Relaxed point defects in GeSnO4 (P2/c)

Each is one defect in a periodic cell, named by the atoms that it adds and removes. Nearby atoms may have rearranged, and its site needn't be the most stable one. Unless it was free, the lattice is the bulk crystal's, which may come from another functional.

One interstitial Ge atom (Ge17O64Sn16, charge +4), loosely relaxed in r2SCAN:
97
Lattice="9.1061 -5.5155 -0.1601 -9.1061 -5.5155 0.1601 0.2648 -5.5155 -9.9782" pbc="T T T"
O 3.787 -11.56 -9.696
O -0.764 -6.031 -9.66
O -5.295 -11.552 -9.567
O -0.745 -11.571 -9.63
O -0.9 -14.428 -9.471
O -0.899 -8.894 -9.536
O 3.623 -8.896 -9.549
O -5.452 -8.9 -9.377
Ge 0.226 -10.153 -8.756
Ge 4.786 -10.134 -8.813
Sn 2.504 -7.29 -8.787
Ge 0.238 -15.667 -8.71
Sn -2.039 -12.808 -8.677
Sn 2.512 -12.822 -8.749
Ge -4.32 -10.169 -8.652
Sn -2.046 -7.307 -8.716
O 5.948 -8.897 -8.075
O 1.364 -8.912 -7.996
O 1.364 -14.409 -7.929
O 5.786 -11.559 -7.929
O -3.187 -8.901 -7.926
O 1.232 -11.547 -7.805
O 1.211 -6.054 -7.835
O -3.344 -11.552 -7.738
O -0.844 -10.47 -7.168
O 3.779 -10.446 -7.246
O 3.537 -7.59 -7.071
O -0.784 -4.972 -7.141
O -0.955 -13.129 -6.951
O -5.343 -10.438 -7.043
O -0.996 -7.639 -7.008
O -5.603 -7.581 -6.834
Sn 7.016 -9.259 -6.399
Ge 4.682 -6.342 -6.364
Ge 0.164 -11.809 -6.329
Sn 2.442 -9.243 -6.301
Ge 0.181 -6.418 -6.286
Sn -2.16 -9.23 -6.219
Ge -4.33 -6.341 -6.234
Sn -6.678 -9.262 -6.098
O 5.814 -7.676 -5.67
O 1.307 -7.659 -5.48
O 5.772 -10.481 -5.401
O -3.278 -7.632 -5.408
O 1.257 -13.1 -5.265
O 1.061 -10.481 -5.311
O 1.163 -5.028 -5.306
O -3.352 -10.56 -5.175
O 3.694 -11.435 -4.884
O -0.884 -6.155 -4.696
O 3.742 -6.09 -4.695
O -0.89 -11.808 -4.554
O 3.529 -8.907 -4.596
O -1.106 -8.978 -4.495
O -5.595 -8.922 -4.404
O -0.98 -3.47 -4.447
Ge 4.678 -10.156 -3.864
Sn 6.48 -7.192 -3.902
Sn 2.404 -7.332 -3.791
Ge 0.101 -10.081 -3.743
Sn -2.202 -7.331 -3.696
Ge 0.1 -4.93 -3.744
Ge 0.101 -2.163 -3.744
Ge -4.477 -10.156 -3.624
Sn -6.28 -7.196 -3.585
O 5.797 -8.92 -3.085
O 1.308 -8.978 -2.991
O 1.182 -3.471 -3.041
O 1.092 -11.807 -2.932
O -3.33 -8.905 -2.893
O 1.085 -6.155 -2.792
O -3.538 -6.088 -2.792
O 5.616 -5.916 -2.761
O -0.86 -10.481 -2.176
O -5.552 -5.044 -2.152
O -0.962 -5.028 -2.182
O 3.535 -4.966 -2.247
O -1.054 -2.07 -2.222
O 3.478 -7.631 -2.078
O -1.105 -7.659 -2.008
O -5.614 -7.676 -1.816
Sn 2.364 -9.232 -1.266
Ge 4.531 -6.34 -1.253
Sn -2.242 -9.243 -1.19
Ge 0.02 -6.418 -1.202
Sn -2.227 -3.745 -1.231
Sn 2.291 -3.746 -1.246
Ge 0.04 -0.778 -1.159
Ge -4.48 -6.342 -1.124
O 5.805 -7.581 -0.653
O 1.197 -7.64 -0.479
O 1.156 -2.1 -0.535
O -3.336 -7.59 -0.417
O 5.527 -4.929 -0.402
O 1.046 -10.471 -0.318
O 0.983 -4.973 -0.346
O -3.563 -4.923 -0.285

One interstitial Ge atom (Ge17O64Sn16, charge +2), loosely relaxed in r2SCAN:
97
Lattice="9.1061 -5.5155 -0.1601 -9.1061 -5.5155 0.1601 0.2648 -5.5155 -9.9782" pbc="T T T"
O 3.76 -11.552 -9.716
O -5.309 -11.54 -9.577
O -0.776 -11.548 -9.647
O 3.614 -8.893 -9.572
O -0.796 -5.987 -9.6
O -0.938 -14.402 -9.462
O -0.962 -8.902 -9.481
O -5.497 -8.892 -9.394
Sn 2.486 -12.812 -8.763
Ge 0.213 -10.119 -8.768
Ge 4.757 -10.139 -8.836
Sn 2.503 -7.262 -8.78
Ge 0.188 -15.647 -8.677
Sn -2.067 -12.78 -8.683
Ge -4.345 -10.149 -8.667
Sn -2.087 -7.293 -8.715
O 5.907 -8.886 -8.089
O 1.368 -8.888 -8.021
O 1.322 -14.384 -7.937
O 1.205 -11.533 -7.85
O 5.747 -11.547 -7.927
O -3.23 -8.885 -7.913
O 1.181 -6.039 -7.832
O -3.369 -11.528 -7.74
O 3.754 -10.447 -7.257
O -0.829 -10.413 -7.212
O -5.411 -10.435 -7.092
O 3.536 -7.571 -7.091
O -0.828 -4.947 -7.123
O -1.025 -7.62 -7.018
O -1.028 -13.073 -6.938
O -5.627 -7.573 -6.854
Sn 6.939 -9.223 -6.391
Ge 4.65 -6.293 -6.36
Ge 0.173 -11.74 -6.331
Sn 2.461 -9.205 -6.328
Ge 0.15 -6.41 -6.285
Sn -2.163 -9.231 -6.216
Ge -4.374 -6.34 -6.213
Sn -6.721 -9.242 -6.108
O 5.682 -7.648 -5.609
O 1.302 -7.652 -5.513
O 5.702 -10.48 -5.402
O 1.191 -10.422 -5.358
O -3.294 -7.616 -5.423
O 1.18 -13.095 -5.338
O 1.187 -5.063 -5.326
O -3.46 -10.472 -5.238
O -0.847 -11.412 -4.793
O -0.846 -6.229 -4.673
O 3.649 -6.055 -4.735
O -5.436 -6.004 -4.662
O 3.501 -8.916 -4.586
O -0.987 -3.726 -4.588
O -1.106 -8.889 -4.513
O -5.642 -8.909 -4.417
Sn 8.688 -7.566 -3.874
Ge 6.231 -7.36 -3.893
Ge 4.605 -10.201 -3.846
Ge 0.077 -10.072 -3.807
Sn 2.369 -7.336 -3.813
Ge 0.126 -4.932 -3.771
Ge -4.512 -10.162 -3.657
Sn -2.24 -7.321 -3.703
Sn -6.527 -7.243 -3.62
O 1.135 -3.414 -3.055
O 1.248 -8.946 -2.999
O 5.681 -8.935 -3.049
O 0.996 -11.722 -2.918
O -3.339 -8.944 -2.91
O 5.487 -6.061 -2.887
O -3.541 -6.073 -2.769
O 1.09 -6.135 -2.782
O 3.518 -4.937 -2.251
O -0.911 -10.475 -2.173
O -0.98 -5.007 -2.196
O 3.406 -7.62 -2.079
O -5.599 -5.028 -2.128
O -1.142 -7.634 -2.005
O -5.654 -7.647 -1.888
O -1.003 -2.128 -1.785
Sn 2.305 -9.217 -1.282
Ge 4.497 -6.339 -1.289
Sn 2.257 -3.698 -1.277
Sn -2.252 -9.237 -1.202
Ge -0.017 -6.383 -1.216
Sn -2.249 -3.713 -1.222
Ge -4.526 -6.341 -1.149
Ge 0.012 -0.759 -1.103
O 5.713 -7.587 -0.616
O 1.153 -7.614 -0.483
O 1.214 -2.037 -0.504
O -3.374 -7.588 -0.424
O 0.955 -4.934 -0.363
O 5.512 -4.941 -0.435
O 1.001 -10.43 -0.294
O -3.585 -4.916 -0.289

One interstitial Ge atom (Ge17O64Sn16, charge +3, atomic moments summing to 0.8 μB), loosely relaxed in r2SCAN:
97
Lattice="9.1061 -5.5155 -0.1601 -9.1061 -5.5155 0.1601 0.2648 -5.5155 -9.9782" pbc="T T T"
O 3.757 -11.547 -9.715
O -5.316 -11.539 -9.58
O -0.78 -11.545 -9.641
O 3.609 -8.887 -9.568
O -0.799 -5.994 -9.618
O -0.941 -14.404 -9.459
O -0.94 -8.881 -9.508
O -5.498 -8.889 -9.392
Sn 2.48 -12.805 -8.761
Ge 0.208 -10.121 -8.766
Ge 4.756 -10.133 -8.832
Sn 2.493 -7.267 -8.787
Ge 0.195 -15.647 -8.689
Sn -2.07 -12.78 -8.679
Ge -4.352 -10.147 -8.668
Sn -2.089 -7.289 -8.718
O 5.9 -8.876 -8.08
O 1.358 -8.888 -8.015
O 1.321 -14.383 -7.936
O 5.75 -11.539 -7.929
O -3.229 -8.882 -7.925
O 1.194 -11.529 -7.835
O 1.181 -6.039 -7.835
O -3.376 -11.528 -7.738
O 3.744 -10.445 -7.26
O -0.855 -10.42 -7.204
O -5.411 -10.433 -7.086
O 3.534 -7.575 -7.084
O -0.821 -4.951 -7.128
O -1.028 -7.621 -7.022
O -1.022 -13.086 -6.933
O -5.627 -7.573 -6.856
Sn 6.949 -9.241 -6.403
Ge 4.643 -6.293 -6.364
Ge 0.141 -11.742 -6.332
Sn 2.441 -9.216 -6.32
Ge 0.149 -6.412 -6.292
Sn -2.181 -9.216 -6.223
Ge -4.376 -6.335 -6.227
Sn -6.719 -9.241 -6.11
O 5.733 -7.633 -5.592
O 1.297 -7.646 -5.508
O 5.702 -10.474 -5.41
O -3.304 -7.611 -5.42
O 1.206 -13.089 -5.331
O 1.122 -10.427 -5.347
O 1.157 -5.041 -5.322
O -3.457 -10.474 -5.239
O 3.662 -11.489 -4.845
O -0.904 -11.507 -4.722
O -0.871 -6.214 -4.685
O 3.67 -6.07 -4.721
O 3.504 -8.911 -4.594
O -1.119 -8.912 -4.516
O -1.058 -3.686 -4.519
O -5.636 -8.913 -4.419
Ge 4.613 -10.19 -3.858
Sn 8.867 -7.609 -3.895
Ge 6.191 -7.347 -3.883
Ge 0.062 -10.072 -3.784
Sn 2.368 -7.339 -3.807
Ge 0.104 -4.955 -3.761
Ge -4.504 -10.159 -3.661
Sn -2.242 -7.329 -3.702
Sn -6.448 -7.232 -3.608
O 5.716 -8.915 -3.07
O 1.255 -8.952 -3
O 1.164 -3.455 -3.048
O 1.041 -11.713 -2.907
O -3.344 -8.938 -2.906
O 5.544 -6.043 -2.877
O -3.541 -6.065 -2.779
O 1.082 -6.147 -2.781
O 3.537 -4.951 -2.257
O -0.9 -10.461 -2.168
O -0.978 -5.006 -2.185
O 3.425 -7.622 -2.086
O -5.58 -5.019 -2.136
O -1.143 -7.634 -2.006
O -5.645 -7.653 -1.864
O -1.097 -2.071 -1.928
Sn 2.31 -9.217 -1.28
Ge 4.501 -6.341 -1.278
Sn 2.27 -3.721 -1.269
Sn -2.257 -9.23 -1.195
Ge -0.016 -6.392 -1.207
Sn -2.25 -3.719 -1.221
Ge -4.518 -6.335 -1.142
Ge 0.003 -0.754 -1.118
O 5.721 -7.588 -0.622
O 1.154 -7.619 -0.482
O 1.172 -2.06 -0.521
O -3.371 -7.583 -0.422
O 0.959 -4.946 -0.357
O 5.511 -4.937 -0.432
O 1.006 -10.439 -0.296
O -3.586 -4.912 -0.289

One interstitial Sn atom (Ge16O64Sn17, charge +4), loosely relaxed in r2SCAN:
97
Lattice="9.1061 -5.5155 -0.1601 -9.1061 -5.5155 0.1601 0.2648 -5.5155 -9.9782" pbc="T T T"
O 3.768 -11.52 -9.723
O -5.307 -11.539 -9.574
O -0.764 -11.536 -9.627
O 3.613 -8.871 -9.555
O -0.792 -5.981 -9.617
O -0.898 -14.384 -9.465
O -0.926 -8.866 -9.488
O -5.471 -8.864 -9.437
Sn 2.493 -12.795 -8.778
Ge 4.763 -10.106 -8.811
Sn 2.493 -7.255 -8.78
Ge 0.21 -15.641 -8.696
Sn -2.035 -12.79 -8.678
Ge -4.331 -10.123 -8.706
Ge 0.223 -10.109 -8.747
Sn -2.085 -7.275 -8.722
O 5.912 -8.864 -8.071
O 1.349 -14.381 -7.963
O 1.373 -8.872 -8.004
O 5.752 -11.534 -7.932
O -3.223 -8.868 -7.934
O -3.327 -11.495 -7.784
O 1.218 -11.522 -7.834
O 1.189 -6.022 -7.825
O -0.827 -10.411 -7.19
O 3.757 -10.447 -7.244
O -5.404 -10.441 -7.118
O 3.557 -7.567 -7.069
O -0.805 -4.919 -7.114
O -0.986 -13.095 -6.951
O -1.033 -7.599 -7.018
O -5.614 -7.588 -6.876
Sn 6.941 -9.225 -6.387
Ge -4.384 -11.788 -6.299
Ge 0.161 -11.756 -6.33
Sn 2.459 -9.225 -6.325
Ge 0.133 -6.383 -6.304
Sn -2.172 -9.217 -6.234
Ge -4.364 -6.367 -6.238
Sn -6.713 -9.244 -6.129
O 1.281 -7.668 -5.552
O 5.868 -7.558 -5.649
O 5.7 -10.516 -5.411
O -3.287 -7.626 -5.414
O 1.178 -13.108 -5.338
O -3.507 -10.441 -5.257
O 1.157 -10.431 -5.334
O 1.197 -5.063 -5.291
O -0.929 -11.485 -4.748
O -0.829 -6.198 -4.662
O 3.716 -6.195 -4.66
O -5.471 -6.047 -4.687
O -1.088 -8.908 -4.532
O 3.597 -8.915 -4.546
O -1.089 -3.657 -4.506
O -5.654 -8.959 -4.412
Sn 8.742 -7.553 -3.89
Ge 0.055 -10.101 -3.793
Sn 5.088 -7.561 -3.85
Sn 2.143 -7.3 -3.812
Sn -2.192 -7.341 -3.711
Ge -4.476 -4.874 -3.673
Ge 0.092 -4.881 -3.748
Ge -4.443 -10.099 -3.629
Sn -6.529 -7.294 -3.608
O 5.814 -9.17 -3.077
O 1.267 -8.962 -3.009
O 1.124 -3.401 -3.039
O 1.006 -11.71 -2.919
O -3.299 -8.908 -2.891
O -3.555 -6.195 -2.762
O 5.649 -5.967 -2.83
O 1.089 -6.05 -2.734
O -0.88 -10.439 -2.164
O 3.543 -7.591 -2.243
O -0.977 -5 -2.171
O 3.563 -4.916 -2.248
O -5.582 -5.062 -2.132
O -1.098 -7.626 -2.008
O -5.666 -7.667 -1.87
O -1.145 -2.042 -1.934
Sn 2.329 -9.245 -1.293
Sn 2.262 -3.707 -1.256
Sn -2.216 -9.216 -1.188
Ge -0.021 -6.369 -1.184
Ge 4.56 -6.24 -1.249
Sn -2.222 -3.707 -1.195
Ge -4.518 -6.381 -1.119
Ge 0 -0.756 -1.125
O 5.707 -7.578 -0.629
O 1.229 -7.589 -0.545
O 1.164 -2.052 -0.512
O -3.352 -7.597 -0.404
O 5.546 -4.894 -0.391
O 1.018 -10.44 -0.305
O -3.58 -4.918 -0.308
O 0.964 -4.932 -0.338

One interstitial Sn atom (Ge16O64Sn17, charge +2), loosely relaxed in r2SCAN:
97
Lattice="9.1061 -5.5155 -0.1601 -9.1061 -5.5155 0.1601 0.2648 -5.5155 -9.9782" pbc="T T T"
O 3.775 -11.526 -9.704
O -0.759 -11.551 -9.636
O -5.3 -11.547 -9.559
O -0.748 -5.998 -9.636
O -0.889 -14.398 -9.493
O -5.441 -8.87 -9.458
O 3.629 -8.886 -9.538
O -0.942 -8.894 -9.445
Sn 2.51 -12.816 -8.793
Ge 4.781 -10.114 -8.788
Sn 2.502 -7.258 -8.763
Ge 0.219 -15.655 -8.723
Sn -2.029 -12.812 -8.688
Ge -4.305 -10.129 -8.71
Ge 0.235 -10.121 -8.736
Sn -2.057 -7.27 -8.716
O 5.955 -8.899 -8.073
O 1.377 -14.405 -8.007
O 1.388 -8.885 -7.997
O 5.763 -11.551 -7.917
O 1.248 -11.539 -7.868
O -3.188 -8.887 -7.923
O -3.312 -11.502 -7.793
O 1.2 -6.013 -7.823
O 3.776 -10.457 -7.22
O -0.771 -10.432 -7.181
O -5.384 -10.434 -7.122
O 3.532 -7.551 -7.071
O -0.797 -4.919 -7.133
O -0.986 -13.092 -6.968
O -1.01 -7.586 -7.004
O -5.541 -7.62 -6.931
Sn 6.974 -9.236 -6.366
Ge -4.379 -11.786 -6.311
Ge 0.248 -11.832 -6.335
Sn 2.488 -9.202 -6.321
Ge 0.14 -6.348 -6.28
Sn -2.116 -9.24 -6.221
Ge -4.359 -6.395 -6.208
Sn -6.699 -9.222 -6.141
O 5.732 -7.646 -5.777
O 1.296 -13.129 -5.503
O 1.276 -7.651 -5.547
O 5.701 -10.532 -5.381
O -3.241 -7.644 -5.416
O 1.265 -10.443 -5.344
O 1.222 -5.045 -5.293
O -3.473 -10.474 -5.237
O -0.791 -11.396 -4.848
O 3.711 -6.208 -4.66
O -0.833 -6.096 -4.652
O -5.47 -6.158 -4.642
O -0.957 -3.472 -4.561
O 3.576 -8.951 -4.521
O -1.029 -8.895 -4.521
O -5.641 -8.955 -4.425
Sn 5.062 -7.607 -3.852
Ge 0.154 -10.122 -3.816
Sn 2.109 -7.231 -3.813
Sn 7.628 -7.228 -3.784
Sn -2.151 -7.321 -3.718
Ge 0.108 -4.701 -3.739
Ge -4.473 -10.073 -3.606
Sn -6.752 -7.348 -3.617
Ge -4.516 -4.962 -3.647
O 1.262 -8.913 -3.001
O 1.204 -3.403 -2.999
O 0.979 -11.633 -2.906
O -3.273 -8.902 -2.913
O 5.543 -5.902 -2.783
O -3.418 -3.753 -2.811
O -3.544 -6.244 -2.736
O 1.048 -6.005 -2.749
O -0.955 -10.518 -2.224
O 3.517 -7.574 -2.247
O -0.998 -4.981 -2.183
O 3.516 -4.903 -2.215
O -5.606 -5.086 -2.101
O -1.089 -7.631 -2.003
O -5.69 -7.655 -1.917
O -0.93 -2.187 -1.786
Sn 2.35 -9.226 -1.314
Sn -2.219 -9.235 -1.208
Ge -0.019 -6.346 -1.206
Ge 4.542 -6.214 -1.237
Sn -2.227 -3.736 -1.159
Sn 2.257 -3.68 -1.249
Ge 0.083 -0.778 -1.176
Ge -4.545 -6.423 -1.128
O 1.247 -7.57 -0.565
O 5.73 -7.56 -0.642
O 1.23 -2.031 -0.479
O -3.362 -7.628 -0.401
O 5.559 -4.898 -0.365
O 1.016 -10.411 -0.349
O -3.57 -4.961 -0.291
O 0.956 -4.921 -0.336

One interstitial Sn atom (Ge16O64Sn17, charge +3, atomic moments summing to 0.9 μB), loosely relaxed in r2SCAN:
97
Lattice="9.1061 -5.5155 -0.1601 -9.1061 -5.5155 0.1601 0.2648 -5.5155 -9.9782" pbc="T T T"
O 3.788 -11.515 -9.729
O -0.732 -6.011 -9.654
O -5.296 -11.555 -9.555
O -0.768 -11.541 -9.622
O -0.892 -14.4 -9.472
O -5.447 -8.874 -9.467
O -0.919 -8.879 -9.469
O 3.66 -8.889 -9.543
Sn 2.515 -12.808 -8.804
Ge 4.8 -10.127 -8.781
Sn 2.522 -7.269 -8.753
Ge 0.24 -15.659 -8.739
Sn -2.035 -12.813 -8.676
Ge -4.319 -10.128 -8.697
Ge 0.24 -10.12 -8.74
Sn -2.042 -7.268 -8.727
O 1.374 -14.399 -8.012
O 1.397 -8.877 -8.011
O 5.93 -8.878 -8.011
O 5.773 -11.557 -7.928
O 1.251 -11.538 -7.859
O -3.178 -8.891 -7.937
O -3.309 -11.518 -7.757
O 1.214 -6.009 -7.824
O 3.778 -10.481 -7.229
O -0.762 -10.429 -7.181
O -5.39 -10.444 -7.118
O -0.791 -4.9 -7.133
O -1.013 -7.569 -7.01
O 3.605 -7.594 -7.032
O -1.008 -13.089 -6.948
O -5.538 -7.633 -6.943
Ge -4.373 -11.769 -6.281
Ge 0.238 -11.845 -6.332
Sn 2.46 -9.257 -6.343
Sn 6.994 -9.228 -6.33
Ge 0.124 -6.318 -6.298
Sn -2.098 -9.227 -6.238
Ge -4.358 -6.414 -6.222
Sn -6.707 -9.221 -6.143
O 1.25 -7.664 -5.626
O 1.28 -13.138 -5.498
O 5.727 -10.545 -5.398
O -3.23 -7.65 -5.417
O 5.893 -7.542 -5.45
O 1.228 -10.48 -5.34
O -3.475 -10.448 -5.253
O 1.19 -5.023 -5.262
O -0.852 -11.395 -4.84
O 3.63 -6.171 -4.694
O 3.512 -9.108 -4.562
O -5.422 -6.2 -4.633
O -0.809 -6.077 -4.617
O -1.008 -8.887 -4.533
O -1.027 -3.374 -4.476
O -5.652 -8.952 -4.426
Sn 1.888 -7.153 -3.855
Ge 0.146 -10.134 -3.809
Sn 4.67 -7.701 -3.833
Sn 7.452 -7.131 -3.792
Ge -4.447 -10.061 -3.672
Sn -2.137 -7.332 -3.722
Ge -4.449 -4.993 -3.669
Ge 0.07 -4.62 -3.697
Sn -6.754 -7.337 -3.62
O 5.795 -9.125 -3.093
O 1.236 -8.898 -3.014
O 5.697 -6.172 -2.965
O 1.226 -3.378 -2.969
O 1.01 -11.605 -2.893
O -3.237 -8.956 -2.92
O -3.474 -6.206 -2.71
O 1.06 -5.892 -2.674
O 3.69 -4.935 -2.251
O -0.982 -10.55 -2.248
O 3.433 -7.549 -2.219
O -1.013 -4.969 -2.163
O -5.523 -5.04 -2.105
O -1.067 -7.627 -2.004
O -5.66 -7.655 -1.926
O -1.029 -2.156 -1.866
Sn 2.332 -9.232 -1.327
Sn 2.314 -3.713 -1.263
Sn -2.185 -9.226 -1.2
Ge -0.022 -6.333 -1.174
Ge 4.59 -6.256 -1.224
Sn -2.245 -3.747 -1.161
Ge 0.094 -0.807 -1.198
Ge -4.534 -6.419 -1.12
O 1.228 -7.574 -0.556
O 5.717 -7.596 -0.631
O 1.232 -2.055 -0.491
O 1.003 -10.415 -0.371
O -3.353 -7.636 -0.399
O 5.604 -4.93 -0.383
O -3.567 -4.967 -0.275
O 0.976 -4.915 -0.324

O in place of one Ge atom (Ge15O65Sn16, charge +2, atomic moments summing to 1.7 μB), loosely relaxed in r2SCAN:
96
Lattice="9.1061 -5.5155 -0.1601 -9.1061 -5.5155 0.1601 0.2648 -5.5155 -9.9782" pbc="T T T"
O 3.9 -11.531 -9.767
O -0.737 -11.577 -9.654
O -0.653 -6.149 -9.652
O -5.326 -11.573 -9.577
O 3.668 -8.915 -9.56
O -0.922 -8.957 -9.482
O -0.658 -14.266 -9.426
O -5.548 -8.898 -9.354
Sn 2.561 -12.659 -8.836
Ge 4.836 -10.144 -8.819
Sn 2.471 -7.315 -8.768
O 0.228 -15.036 -8.728
Ge 0.231 -10.185 -8.732
Sn -2.009 -7.318 -8.695
Sn -2.099 -12.661 -8.63
Ge -4.375 -10.143 -8.644
O 6.01 -8.9 -8.11
O 1.116 -14.266 -8.039
O 1.386 -8.958 -7.983
O 5.787 -11.576 -7.888
O -3.205 -8.916 -7.904
O 1.2 -11.576 -7.81
O 1.115 -6.148 -7.811
O -3.438 -11.532 -7.698
O 3.76 -10.499 -7.264
O -0.855 -10.527 -7.173
O -5.484 -10.492 -7.102
O 3.56 -7.631 -7.067
O -1.066 -5.164 -7.073
O -1.006 -13.143 -6.98
O -1.004 -7.689 -6.969
O -5.596 -7.631 -6.947
Sn 2.447 -9.269 -6.28
Sn 6.937 -9.211 -6.325
Ge 4.651 -6.36 -6.289
Ge 0.151 -11.874 -6.225
Sn -2.138 -9.268 -6.194
Ge -4.395 -6.378 -6.156
Ge 0.146 -6.442 -6.233
Sn -6.674 -9.238 -6.09
O 5.838 -7.603 -5.567
O 1.301 -13.159 -5.517
O 1.313 -7.651 -5.48
O 5.677 -10.495 -5.395
O -3.258 -7.632 -5.412
O 1.06 -4.947 -5.414
O -3.471 -10.474 -5.258
O 1.126 -10.494 -5.328
O -0.898 -11.582 -4.651
O 3.636 -6.049 -4.726
O 3.505 -8.941 -4.574
O -5.443 -6.077 -4.592
O -0.85 -6.119 -4.624
O -1.071 -8.959 -4.473
O -1.059 -3.423 -4.49
O -5.606 -8.926 -4.411
Sn 6.929 -7.328 -3.863
Ge 4.652 -10.199 -3.824
Sn 2.375 -7.328 -3.784
Ge 0.093 -4.682 -3.75
Ge -4.455 -10.176 -3.664
Ge 0.106 -10.197 -3.736
Sn -2.183 -7.321 -3.701
Sn -6.725 -7.321 -3.624
O 5.8 -8.941 -3.073
O 1.256 -8.938 -2.996
O 1.268 -3.444 -3.011
O 1.047 -11.634 -2.863
O -3.304 -8.926 -2.916
O 5.668 -6.048 -2.921
O 1.095 -6.069 -2.836
O -3.465 -6.076 -2.734
O -0.929 -4.979 -2.159
O 3.667 -4.958 -2.229
O -0.862 -10.461 -2.072
O 3.467 -7.601 -2.08
O -5.48 -4.978 -2.093
O -1.105 -7.643 -1.968
O -1.115 -2.133 -2.006
O -5.65 -7.63 -1.913
Ge 4.654 -6.358 -1.357
Sn 2.37 -9.207 -1.324
Ge 0.046 -6.36 -1.261
Sn 2.335 -3.752 -1.29
Ge 0.052 -0.924 -1.253
Sn -2.236 -9.239 -1.238
Ge -4.513 -6.375 -1.17
Sn -2.247 -3.752 -1.207
O 5.744 -7.631 -0.58
O 1.203 -7.628 -0.506
O 1.201 -2.171 -0.516
O -3.314 -7.63 -0.381
O 5.68 -4.976 -0.385
O -7.843 -5.159 -0.255
O 1.052 -5.012 -0.313
O -3.563 -4.981 -0.223

O in place of one Ge atom (Ge15O65Sn16, charge -2), loosely relaxed in r2SCAN:
96
Lattice="9.1061 -5.5155 -0.1601 -9.1061 -5.5155 0.1601 0.2648 -5.5155 -9.9782" pbc="T T T"
O 8.251 -11.501 -10.02
O 3.783 -11.524 -9.78
O -0.755 -11.552 -9.632
O -0.732 -14.198 -9.463
O -5.174 -11.637 -9.518
O -0.917 -8.895 -9.462
O 3.628 -8.891 -9.532
O -5.516 -8.941 -9.379
O 0.259 -15.045 -8.758
Sn 2.533 -12.757 -8.82
Ge 4.762 -10.147 -8.805
Sn 2.401 -7.144 -8.797
Ge -4.304 -10.147 -8.657
Ge 0.231 -10.149 -8.731
Sn -1.933 -7.135 -8.675
Sn -2.076 -12.753 -8.639
O 5.969 -8.936 -8.082
O 1.18 -14.195 -7.99
O 1.381 -8.899 -8
O 5.642 -11.633 -7.944
O -3.171 -8.89 -7.932
O 1.214 -11.553 -7.829
O -3.323 -11.518 -7.678
O 1.303 -6.003 -7.628
O -0.821 -10.502 -7.173
O 3.714 -10.474 -7.232
O -5.353 -10.443 -7.076
O 3.585 -7.603 -7.105
O -1.013 -13.136 -6.953
O -0.934 -7.72 -7
O -1.098 -5.236 -7.006
O -5.604 -7.642 -6.917
Sn 7.011 -9.297 -6.35
Ge 0.174 -11.884 -6.26
Sn 2.439 -9.182 -6.3
Ge 0.136 -6.351 -6.26
Ge 4.7 -6.371 -6.308
Sn -6.752 -9.315 -6.169
Sn -2.129 -9.25 -6.239
Ge -4.418 -6.381 -6.161
O 5.854 -7.641 -5.575
O 1.301 -13.167 -5.517
O 1.146 -10.478 -5.369
O 5.651 -10.493 -5.398
O -3.247 -7.631 -5.421
O 1.301 -7.63 -5.448
O 1.081 -4.951 -5.288
O -3.42 -10.489 -5.233
O -0.89 -11.591 -4.7
O 3.665 -6.082 -4.732
O 3.5 -8.945 -4.571
O -5.44 -6.108 -4.575
O -0.852 -6.142 -4.551
O -1.068 -8.97 -4.513
O -1.057 -3.441 -4.468
O -5.619 -8.966 -4.45
Sn 6.938 -7.33 -3.885
Ge 0.12 -10.217 -3.789
Ge 4.652 -10.209 -3.823
Sn 2.368 -7.327 -3.76
Ge -4.452 -10.19 -3.661
Sn -2.178 -7.376 -3.685
Ge 0.076 -4.704 -3.7
Sn -6.73 -7.37 -3.638
O 5.805 -8.948 -3.073
O 1.255 -8.956 -3.019
O 1.267 -3.457 -2.978
O 1.048 -11.659 -2.939
O -3.286 -8.97 -2.87
O 5.64 -6.084 -2.913
O -3.467 -6.111 -2.75
O 1.087 -6.076 -2.785
O 3.614 -4.979 -2.253
O -0.879 -10.468 -2.205
O 3.448 -7.643 -2.067
O -5.452 -4.98 -2.088
O -0.949 -4.966 -2.117
O -1.102 -7.657 -1.967
O -1.102 -2.121 -2.039
O -5.663 -7.632 -1.903
Sn 2.291 -9.302 -1.296
Ge 4.602 -6.372 -1.336
Ge -4.488 -6.383 -1.164
Ge 0.021 -6.374 -1.224
Sn -2.241 -3.67 -1.182
Sn 2.325 -3.741 -1.25
Ge 0.064 -0.844 -1.235
Sn -2.15 -9.329 -1.148
O 1.206 -7.627 -0.529
O 5.717 -7.604 -0.54
O 1.126 -2.216 -0.489
O -3.3 -7.644 -0.406
O 5.538 -4.926 -0.409
O -7.798 -5.257 -0.331
O -3.518 -4.959 -0.253
O 1.017 -4.992 -0.312
